Relaxed point defects in Cd3TeSe2 (P3m1)

Each is one defect in a periodic cell, named by the atoms that it adds and removes. Nearby atoms may have rearranged, and its site needn't be the most stable one. Unless it was free, the lattice is the bulk crystal's, which may come from another functional.

Cd in place of one Te atom (Cd28Se18Te8, charge -1, atomic moments summing to 0.5 μB), relaxed in r2SCAN+rVV10:
54
Lattice="-13.2351 0 0 -6.6176 -11.4619 0 -6.6176 3.8206 10.8115" pbc="T T T"
Cd -11.022 -11.419 0.002
Cd -17.63 -7.69 0.011
Cd -13.191 -7.638 0.051
Cd -8.802 -7.687 0.16
Cd -11.07 -3.782 0.162
Cd -13.502 -0.261 2.447
Te -17.64 -7.731 2.829
Te -15.499 -3.966 2.802
Te -6.694 -3.874 2.77
Te -8.919 -0.004 2.829
Te -4.421 -0.038 2.84
Te -13.053 -7.577 2.861
Te -8.484 -7.864 2.963
Te -11.052 -3.405 2.968
Cd -15.308 -8.877 3.827
Cd -8.963 -5.179 3.777
Cd -6.694 -1.325 3.85
Cd -10.851 -8.933 3.908
Cd -17.761 -5.185 3.902
Cd -13.135 -4.986 3.882
Cd -15.493 -1.437 3.971
Cd -19.424 -9.536 4.126
Cd -11.362 -0.606 4.228
Se -8.831 -5.123 6.44
Se -15.451 -8.939 6.484
Se -11.027 -8.94 6.537
Se -17.709 -5.06 6.526
Se -13.243 -5.109 6.519
Se -6.592 -1.362 6.484
Se -15.438 -1.3 6.594
Se -19.852 -8.911 6.68
Se -10.994 -1.304 6.745
Cd -15.493 -6.373 7.234
Cd -6.63 1.193 7.223
Cd -11.016 -6.376 7.321
Cd -19.89 -6.35 7.369
Cd -13.239 -2.599 7.405
Cd -8.767 -2.632 7.364
Cd -15.458 1.254 7.398
Cd -17.63 -2.552 7.465
Cd -11.013 1.276 7.456
Se -19.844 1.168 9.849
Se -24.291 -6.388 9.946
Se -15.526 -6.302 9.863
Se -19.88 -6.352 10.028
Se -22.027 -2.599 10.014
Se -13.237 -2.582 10.045
Se -15.466 1.26 10.039
Se -17.593 -2.514 10.122
Se -11 1.291 10.088
Cd -13.347 -7.698 10.638
Cd -22.099 -7.639 10.81
Cd -22.014 -0.034 10.792
Cd -13.231 -0.016 10.773

One interstitial Cd atom (Cd73Se48Te24, charge +2), relaxed in r2SCAN+rVV10:
145
Lattice="6.6176 11.4619 -10.8115 6.6176 11.4619 10.8115 13.2351 -7.6413 -10.8115" pbc="T T T"
Te 19.746 3.757 -18.77
Cd 15.419 6.391 -17.659
Cd 17.414 2.414 -17.566
Cd 19.771 6.411 -17.639
Se 15.441 -1.263 -15.06
Se 17.647 2.548 -14.987
Se 15.432 6.37 -15.035
Se 19.853 6.365 -15.031
Se 22.055 10.185 -14.986
Cd 11.045 8.899 -14.278
Cd 15.416 1.269 -14.226
Cd 13.23 5.085 -14.242
Cd 17.629 5.114 -14.224
Cd 15.439 8.915 -14.239
Cd 19.824 8.918 -14.223
Se 13.199 -2.517 -11.626
Se 11.023 1.279 -11.603
Se 15.438 1.285 -11.586
Se 13.24 5.085 -11.596
Se 17.651 5.096 -11.583
Se 11.035 8.87 -11.621
Se 15.457 8.905 -11.591
Se 19.853 8.909 -11.582
Se 17.659 12.736 -11.598
Se 22.05 12.733 -11.587
Cd 15.441 -3.661 -10.887
Cd 11.172 11.383 -10.883
Cd 13.229 0.034 -10.799
Cd 17.647 0.034 -10.803
Cd 11.035 3.821 -10.789
Cd 15.447 3.833 -10.775
Cd 19.852 3.828 -10.769
Cd 8.827 7.611 -10.805
Cd 13.265 7.625 -10.809
Cd 17.659 7.634 -10.761
Cd 22.053 7.64 -10.768
Cd 15.474 11.445 -10.81
Cd 24.238 11.445 -10.803
Cd 19.848 11.452 -10.776
Cd 8.817 12.733 -8.88
Te 11 -3.807 -7.987
Te 15.436 -3.702 -7.958
Te 8.813 0.002 -7.972
Te 13.2 -0.004 -7.98
Te 6.61 3.81 -7.963
Te 11.022 3.816 -7.979
Te 15.431 3.804 -7.966
Te 19.852 3.828 -7.956
Te 8.822 7.61 -7.993
Te 13.207 7.614 -7.989
Te 17.632 7.646 -7.952
Te 22.051 7.635 -7.955
Te 11.128 11.401 -7.956
Te 15.452 11.496 -7.99
Te 19.863 11.475 -7.968
Te 13.258 15.294 -7.991
Te 17.645 15.289 -7.978
Te 22.045 15.316 -7.98
Cd 8.823 2.547 -6.878
Cd 13.219 2.551 -6.874
Cd 17.647 2.551 -6.886
Cd 6.628 6.343 -6.858
Cd 11.017 6.342 -6.855
Cd 15.429 6.354 -6.888
Cd 19.841 6.374 -6.866
Cd 17.655 10.203 -6.889
Cd 22.058 10.185 -6.886
Cd 15.457 14.03 -6.854
Cd 19.843 14.02 -6.877
Cd 10.999 -1.268 -6.849
Cd 15.437 -1.011 -6.756
Cd 8.821 10.095 -6.829
Cd 13.466 10.055 -6.758
Cd 11.104 14.056 -6.829
Se 15.429 6.375 -4.253
Se 17.634 10.194 -4.254
Se 6.621 -1.277 -4.238
Se 11.021 -1.269 -4.224
Se 8.833 2.549 -4.245
Se 13.236 2.545 -4.242
Se 17.638 2.542 -4.249
Se 4.418 2.553 -4.214
Se 6.627 6.365 -4.233
Se 11.031 6.36 -4.232
Se 19.841 6.374 -4.218
Se 8.82 10.195 -4.222
Se 13.226 10.192 -4.179
Se 11.022 14.007 -4.222
Se 15.447 14.01 -4.231
Se 19.853 14.008 -4.245
Se 13.241 17.821 -4.234
Se 17.649 17.819 -4.241
Cd 6.64 1.267 -3.468
Cd 4.408 5.115 -3.463
Cd 17.621 5.089 -3.473
Cd 19.845 8.94 -3.473
Cd 11.033 1.281 -3.432
Cd 15.433 1.296 -3.416
Cd 8.831 5.085 -3.432
Cd 13.241 5.088 -3.436
Cd 6.625 8.896 -3.414
Cd 11.016 8.89 -3.415
Cd 15.456 8.906 -3.416
Cd 8.82 12.738 -3.4
Cd 17.654 12.733 -3.437
Cd 13.249 12.757 -3.415
Cd 11.048 16.559 -3.416
Cd 15.451 16.555 -3.433
Se 2.207 1.272 -0.769
Se 6.662 1.292 -0.811
Se 4.449 5.122 -0.808
Se 8.837 5.105 -0.787
Se 13.227 5.097 -0.79
Se 17.604 5.113 -0.815
Se 6.626 8.924 -0.773
Se 11.024 8.92 -0.775
Se 15.429 8.922 -0.778
Se 8.822 12.736 -0.765
Se 13.228 12.738 -0.775
Se 11.025 16.543 -0.774
Se 15.44 16.541 -0.787
Se 13.231 20.33 -0.81
Cd 19.713 3.74 -0.076
Cd 6.646 3.836 0.008
Cd 11.033 3.817 0.023
Cd 15.412 3.81 0.011
Cd 8.828 7.646 0.043
Cd 13.226 7.641 0.028
Cd 17.626 7.656 0.011
Cd 11.028 11.464 0.045
Cd 15.438 11.472 0.028
Cd 13.235 15.279 0.038
Te 4.439 7.634 2.83
Te 13.226 7.648 2.84
Te 11.049 19.078 2.829
Te 8.828 7.652 2.855
Te 11.022 11.466 2.859
Cd 11.03 6.367 3.938
Cd 13.231 10.191 3.937
Cd 6.642 6.371 3.952
Cd 8.82 10.197 3.951
Cd 11.023 14.009 3.95
Se 8.821 10.179 6.598
Cd 8.821 12.737 7.241
Cd 6.599 8.908 7.346

Te in place of one Cd atom (Cd71Se48Te25, charge +2), relaxed in r2SCAN+rVV10:
144
Lattice="6.6176 11.4619 -10.8115 6.6176 11.4619 10.8115 13.2351 -7.6413 -10.8115" pbc="T T T"
Te 19.85 6.384 -17.826
Cd 17.583 2.552 -17.637
Cd 15.432 6.315 -17.641
Se 15.464 -1.254 -15.076
Se 17.664 2.558 -15.032
Se 15.47 6.369 -15.037
Se 22.054 10.165 -15.04
Se 19.866 6.351 -14.822
Cd 15.437 1.284 -14.266
Cd 13.239 5.103 -14.252
Cd 11.034 8.909 -14.268
Cd 17.625 5.074 -14.151
Cd 15.434 8.919 -14.24
Cd 19.858 8.936 -14.158
Se 13.237 -2.507 -11.683
Se 11.03 1.297 -11.637
Se 15.447 1.284 -11.618
Se 13.239 5.102 -11.61
Se 11.04 8.914 -11.618
Se 15.455 8.909 -11.601
Se 17.646 12.731 -11.613
Se 22.06 12.727 -11.62
Se 17.644 5.082 -11.529
Se 19.866 8.924 -11.534
Cd 15.432 -3.818 -11.056
Cd 13.232 0.041 -10.841
Cd 17.645 0.016 -10.812
Cd 11.028 3.841 -10.809
Cd 15.421 3.819 -10.767
Cd 8.841 7.65 -10.812
Cd 13.249 7.643 -10.793
Cd 17.654 7.64 -10.761
Cd 11.066 11.447 -10.83
Cd 15.45 11.453 -10.795
Cd 19.849 11.482 -10.772
Cd 24.255 11.459 -10.806
Te 10.974 -3.784 -8.16
Te 6.619 11.403 -8.12
Te 8.852 -0.073 -8.008
Te 13.228 -0.003 -8.019
Te 6.638 3.797 -7.991
Te 10.998 3.845 -7.995
Te 15.424 3.806 -7.962
Te 19.833 3.81 -7.959
Te 8.767 7.707 -7.995
Te 13.202 7.653 -7.986
Te 17.626 7.654 -7.955
Te 22.058 7.67 -7.954
Te 11.003 11.487 -8.011
Te 15.418 11.487 -7.987
Te 19.855 11.486 -7.966
Te 13.157 15.303 -7.991
Te 17.613 15.298 -7.993
Te 22.066 15.288 -8.02
Cd 8.837 2.49 -6.906
Cd 17.626 2.499 -6.905
Cd 13.194 2.564 -6.891
Cd 6.627 6.331 -6.881
Cd 10.98 6.402 -6.901
Cd 15.41 6.371 -6.897
Cd 19.842 6.375 -6.894
Cd 13.224 10.2 -6.902
Cd 17.63 10.215 -6.898
Cd 22.088 10.237 -6.902
Cd 15.391 14.037 -6.899
Cd 19.824 14.039 -6.892
Cd 11.07 -1.239 -6.834
Cd 15.406 -1.211 -6.834
Cd 8.887 10.2 -6.812
Cd 11.044 13.969 -6.817
Se 8.829 2.532 -4.269
Se 13.225 2.533 -4.257
Se 17.64 2.519 -4.267
Se 4.426 2.557 -4.258
Se 6.633 6.368 -4.255
Se 11.013 6.374 -4.265
Se 15.417 6.378 -4.26
Se 19.849 6.371 -4.253
Se 13.207 10.21 -4.268
Se 17.627 10.21 -4.263
Se 15.427 14.025 -4.263
Se 19.86 14.027 -4.258
Se 13.241 17.822 -4.255
Se 17.663 17.835 -4.27
Se 6.624 -1.276 -4.243
Se 11.044 -1.301 -4.229
Se 8.818 10.2 -4.211
Se 11.014 14.015 -4.215
Cd 6.625 1.275 -3.457
Cd 15.429 1.268 -3.457
Cd 4.428 5.104 -3.468
Cd 8.83 5.074 -3.455
Cd 13.215 5.089 -3.479
Cd 17.625 5.08 -3.539
Cd 15.414 8.934 -3.496
Cd 19.852 8.944 -3.543
Cd 17.641 12.761 -3.48
Cd 15.461 16.566 -3.456
Cd 11.026 1.263 -3.444
Cd 6.623 8.896 -3.431
Cd 11.035 8.906 -3.442
Cd 13.242 12.745 -3.442
Cd 11.048 16.567 -3.434
Cd 8.865 12.713 -3.334
Se 2.235 1.262 -0.851
Se 17.62 5.081 -0.869
Se 6.63 1.271 -0.807
Se 4.428 5.106 -0.811
Se 8.812 5.091 -0.807
Se 13.221 5.087 -0.825
Se 6.623 8.914 -0.788
Se 11.036 8.908 -0.798
Se 15.42 8.932 -0.836
Se 13.246 12.742 -0.797
Se 11.034 16.558 -0.79
Se 15.44 16.574 -0.809
Se 13.234 20.365 -0.81
Se 8.856 12.722 -0.711
Cd 17.65 7.647 -0.273
Cd 19.852 3.835 -0.233
Cd 6.625 3.807 0.005
Cd 11.016 3.814 0.004
Cd 15.41 3.806 -0.033
Cd 8.828 7.633 0.009
Cd 13.234 7.621 -0.016
Cd 11.073 11.44 0.039
Cd 6.633 11.454 0.044
Cd 15.46 11.481 -0.017
Cd 8.843 15.28 0.049
Cd 13.246 15.291 0.009
Te 2.257 3.866 2.678
Te 4.405 7.573 2.815
Te 8.858 7.647 2.821
Te 13.318 7.659 2.805
Te 11.038 11.464 2.846
Te 11.084 19.151 2.821
Cd 6.662 6.388 3.931
Cd 11.088 6.388 3.904
Cd 8.818 10.192 3.919
Cd 13.229 10.195 3.942
Cd 11.03 14.023 3.918
Se 8.824 10.174 6.555
Cd 6.617 8.904 7.346
Cd 8.835 12.731 7.293

One Cd vacancy (Cd71Se48Te24, charge -2), relaxed in r2SCAN+rVV10:
143
Lattice="6.6176 11.4619 -10.8115 6.6176 11.4619 10.8115 13.2351 -7.6413 -10.8115" pbc="T T T"
Cd 19.85 3.822 -21.364
Te 19.855 4.249 -18.634
Cd 17.808 2.662 -17.753
Cd 15.61 6.442 -17.753
Se 19.852 6.366 -15.358
Se 17.65 2.573 -15.08
Se 15.468 6.353 -15.082
Se 22.036 10.169 -15.082
Se 15.434 -1.272 -15.037
Cd 15.478 1.295 -14.258
Cd 13.276 5.106 -14.269
Cd 17.786 5.168 -14.317
Cd 19.853 8.756 -14.32
Cd 15.477 8.89 -14.279
Cd 11.033 8.915 -14.241
Se 11.034 1.266 -11.587
Se 15.439 1.266 -11.601
Se 13.24 5.09 -11.607
Se 17.653 5.094 -11.638
Se 11.029 8.918 -11.589
Se 15.446 8.91 -11.611
Se 19.854 8.907 -11.64
Se 17.649 12.731 -11.609
Se 22.06 12.738 -11.603
Se 13.234 -2.577 -11.55
Cd 13.243 -0.036 -10.751
Cd 11.034 3.815 -10.785
Cd 15.462 3.818 -10.802
Cd 19.856 3.833 -10.799
Cd 13.239 7.641 -10.787
Cd 17.663 7.63 -10.802
Cd 22.05 7.635 -10.798
Cd 8.811 7.651 -10.766
Cd 19.862 11.443 -10.806
Cd 15.442 11.455 -10.785
Cd 11.002 11.477 -10.746
Te 8.859 -0.036 -7.959
Te 17.61 -0.035 -7.956
Te 6.62 3.82 -7.963
Te 11.028 3.837 -7.963
Te 15.439 3.812 -7.976
Te 19.839 3.817 -7.969
Te 13.244 7.637 -7.965
Te 17.651 7.634 -7.974
Te 22.056 7.658 -7.968
Te 15.444 11.452 -7.963
Te 19.854 11.457 -7.977
Te 24.275 11.518 -7.955
Te 13.183 15.272 -7.954
Te 17.634 15.272 -7.962
Te 13.234 -0.026 -7.944
Te 8.807 7.701 -7.95
Te 11.017 11.468 -7.942
Te 22.074 15.288 -7.947
Te 11.371 -4.027 -7.827
Te 15.097 -4.029 -7.83
Cd 11.038 -1.464 -6.943
Cd 15.433 -1.465 -6.942
Cd 8.83 2.521 -6.881
Cd 13.231 2.518 -6.882
Cd 17.637 2.518 -6.864
Cd 6.614 6.381 -6.874
Cd 11.005 6.398 -6.878
Cd 15.45 6.356 -6.862
Cd 19.859 6.367 -6.854
Cd 13.218 10.195 -6.867
Cd 17.657 10.181 -6.86
Cd 22.081 10.216 -6.864
Cd 8.667 10.308 -6.94
Cd 15.407 14.013 -6.876
Cd 19.872 14.014 -6.878
Cd 10.862 14.086 -6.945
Se 11.05 -1.295 -4.271
Se 8.819 10.218 -4.268
Se 11.004 13.998 -4.271
Se 6.625 -1.281 -4.241
Se 4.404 2.544 -4.225
Se 8.826 2.543 -4.237
Se 13.235 2.545 -4.238
Se 17.64 2.55 -4.226
Se 6.607 6.374 -4.229
Se 11.029 6.374 -4.236
Se 15.451 6.361 -4.226
Se 19.852 6.366 -4.222
Se 13.245 10.181 -4.224
Se 17.656 10.18 -4.224
Se 15.435 14.005 -4.233
Se 19.852 14.004 -4.235
Se 13.223 17.838 -4.224
Se 17.651 17.825 -4.236
Cd 11.036 1.228 -3.459
Cd 10.995 8.942 -3.456
Cd 6.618 8.957 -3.464
Cd 13.194 12.75 -3.455
Cd 8.688 12.815 -3.507
Cd 10.992 16.534 -3.464
Cd 15.437 1.228 -3.449
Cd 6.617 1.267 -3.429
Cd 4.402 5.096 -3.403
Cd 8.817 5.097 -3.439
Cd 13.235 5.089 -3.43
Cd 17.655 5.09 -3.364
Cd 15.449 8.907 -3.402
Cd 19.859 8.906 -3.364
Cd 17.648 12.733 -3.426
Cd 15.433 16.56 -3.436
Se 6.615 1.271 -0.777
Se 4.393 5.084 -0.756
Se 8.824 5.094 -0.784
Se 13.242 5.092 -0.78
Se 6.617 8.919 -0.796
Se 11.029 8.915 -0.794
Se 15.46 8.903 -0.756
Se 8.82 12.739 -0.826
Se 13.234 12.736 -0.794
Se 11.025 16.559 -0.796
Se 15.44 16.56 -0.78
Se 2.187 1.286 -0.735
Se 17.666 5.109 -0.737
Se 13.232 20.409 -0.748
Cd 6.609 3.826 0.042
Cd 11.037 3.816 0.026
Cd 4.416 7.638 0.037
Cd 8.819 7.648 0.027
Cd 13.239 7.647 0.036
Cd 11.014 11.47 0.007
Cd 15.436 11.454 0.036
Cd 13.225 15.285 0.024
Cd 11.034 19.105 0.038
Cd 15.471 3.829 0.058
Cd 2.217 3.826 0.253
Cd 17.634 7.646 0.255
Te 11.026 11.462 2.837
Te 8.826 7.638 2.853
Te 13.288 7.622 2.852
Cd 6.605 6.366 3.942
Cd 11.057 6.373 3.933
Cd 13.241 10.181 3.925
Cd 11.021 14.012 3.948
Cd 8.816 10.196 3.95
Se 8.82 10.195 6.588
Cd 6.609 8.925 7.416
Cd 8.815 12.738 7.449
